Relaxed crystal structures

TiV3O9 (Cc), relaxed in HSE06:
{"group": "Cc", "cell": {"a": 14.219, "b": 6.951, "c": 10.178, "beta": 126.54}, "sites": [["Ti", "4a", 0, 0.2465, 0], ["V", "4a", 0.12, 0.4038, 0.811], ["V", "4a", 0.2515, 0.031, 0.7505], ["V", "4a", 0.3654, 0.3995, 0.6717], ["O", "4a", 0.0196, 0.3527, 0.8441], ["O", "4a", 0.0803, 0.4503, 0.1495], ["O", "4a", 0.1399, 0.0967, 0.0942], ["O", "4a", 0.1955, 0.1837, 0.8164], ["O", "4a", 0.2448, 0.4956, 0.5019], ["O", "4a", 0.3225, 0.1672, 0.6907], ["O", "4a", 0.3498, 0.1188, 0.3971], ["O", "4a", 0.4101, 0.4688, 0.3346], ["O", "4a", 0.4704, 0.3791, 0.6452]]}

Ti15VO24 (P1), relaxed in HSE06:
{"group": "P1", "cell": {"a": 5.536, "b": 9.089, "c": 9.103, "alpha": 68.94, "beta": 85.18, "gamma": 85.66}, "sites": [["Ti", "1a", 0, 0, 0], ["Ti", "1a", -0.0093, 0.2491, 0.2427], ["Ti", "1a", 0.3939, 0.3514, 0.3435], ["Ti", "1a", 0.4151, 0.8425, 0.8523], ["Ti", "1a", 0.4074, 0.0931, 0.101], ["Ti", "1a", 0.4016, 0.5976, 0.5958], ["Ti", "1a", 0.499, 0.7456, 0.2506], ["Ti", "1a", 0.5047, 0.2458, 0.7426], ["Ti", "1a", 0.5069, 0.4931, -0.0063], ["Ti", "1a", 0.494, 0.9998, 0.4975], ["Ti", "1a", 0.9088, 0.596, 0.0948], ["Ti", "1a", 0.9005, 0.0975, 0.5988], ["Ti", "1a", 0.9034, 0.3505, 0.8402], ["Ti", "1a", 0.9041, 0.8421, 0.3484], ["Ti", "1a", 1.0135, 0.7471, 0.7447], ["V", "1a", 0.0009, 0.4959, 0.5016], ["O", "1a", 0.0648, 0.8001, 0.943], ["O", "1a", 0.0435, 0.2105, 0.0424], ["O", "1a", 0.038, 0.2846, 0.4462], ["O", "1a", 0.0475, 0.7001, 0.5543], ["O", "1a", 0.1936, 0.4533, 0.1423], ["O", "1a", 0.212, 0.886, 0.2034], ["O", "1a", 0.2121, 0.952, 0.6421], ["O", "1a", 0.1953, 0.3914, 0.7087], ["O", "1a", 0.363, 0.6377, 0.8053], ["O", "1a", 0.3517, 0.1458, 0.2896], ["O", "1a", 0.3496, 0.0465, 0.9038], ["O", "1a", 0.3565, 0.5381, 0.3954], ["O", "1a", 0.5669, 0.6947, 0.0493], ["O", "1a", 0.5451, 0.7898, 0.458], ["O", "1a", 0.5453, 0.2019, 0.5489], ["O", "1a", 0.559, 0.2894, 0.9464], ["O", "1a", 0.6977, 0.4464, 0.6568], ["O", "1a", 0.6925, 0.3931, 0.1933], ["O", "1a", 0.7001, 0.8975, 0.7043], ["O", "1a", 0.7118, 0.9504, 0.1398], ["O", "1a", 0.8643, 0.5379, 0.8922], ["O", "1a", 0.847, 0.6517, 0.2946], ["O", "1a", 0.8427, 0.0386, 0.3954], ["O", "1a", 0.8612, 0.1479, 0.7971]]}

TiVO4 (C2221), relaxed in HSE06:
{"group": "C222_1", "cell": {"a": 5.278, "b": 9.572, "c": 5.288}, "sites": [["Ti", "4a", 0.2398, 0, 0], ["V", "4b", 0, 0.2551, 0.25], ["O", "4b", 0, 0.0385, 0.25], ["O", "4b", 0, 0.4487, 0.25], ["O", "8c", 0.2466, 0.2098, 0.0137]]}

Ti2VO4 (Fdd2), relaxed in HSE06:
{"group": "Fdd2", "cell": {"a": 9.799, "b": 9.935, "c": 6.022}, "sites": [["Ti", "16b", 0.026, 0.2544, 0], ["V", "8a", 0, 0, 0.2347], ["O", "16b", 0.1025, 0.3313, 0.266], ["O", "16b", 0.1224, 0.3309, 0.7276]]}

Ti2VO4 (Fdd2), relaxed in HSE06:
{"group": "Fdd2", "cell": {"a": 9.893, "b": 10.169, "c": 6.014}, "sites": [["Ti", "16b", 0.0299, 0.2404, 0], ["V", "8a", 0, 0, 0.244], ["O", "16b", 0.1116, 0.3308, 0.2679], ["O", "16b", 0.1154, 0.3286, 0.7326]]}

Ti2V4O9 (P-3c1), relaxed in HSE06:
{"group": "P-3c1", "cell": {"a": 5.051, "c": 13.851}, "sites": [["Ti", "4c", 0, 0, 0.147], ["V", "4d", "1/3", "2/3", 0.0097], ["V", "4d", "1/3", "2/3", 0.3178], ["O", "6f", 0.2984, 0, 0.25], ["O", "12g", 0.0244, 0.3442, 0.9131]]}

V7O13 (P-1), relaxed in HSE06:
{"group": "P-1", "cell": {"a": 5.482, "b": 6.952, "c": 11.201, "alpha": 83.59, "beta": 89.82, "gamma": 71.7}, "sites": [["V", "1a", 0, 0, 0], ["V", "1c", 0, 0.5, 0], ["V", "2i", 0.2041, 0.2815, 0.5598], ["V", "2i", 0.2152, 0.7816, 0.5501], ["V", "2i", 0.2127, 0.9951, 0.2908], ["V", "2i", 0.2075, 0.4808, 0.2913], ["V", "2i", 0.3944, 0.2781, 0.8639], ["V", "2i", 0.3655, 0.7764, 0.8495], ["O", "2i", 0.0391, 0.4239, 0.8319], ["O", "2i", 0.0551, 0.5692, 0.5899], ["O", "2i", 0.1063, 0.733, 0.9462], ["O", "2i", 0.1255, 0.7418, 0.3818], ["O", "2i", 0.1368, 0.8667, 0.706], ["O", "2i", 0.1962, 0.0534, 0.4744], ["O", "2i", 0.2452, 0.8923, 0.1457], ["O", "2i", 0.2966, 0.0257, 0.8903], ["O", "2i", 0.3287, 0.1953, 0.2501], ["O", "2i", 0.3789, 0.3259, 0.0099], ["O", "2i", 0.4148, 0.2014, 0.6772], ["O", "2i", 0.4593, 0.3319, 0.4436], ["O", "2i", 0.4894, 0.5124, 0.7989]]}
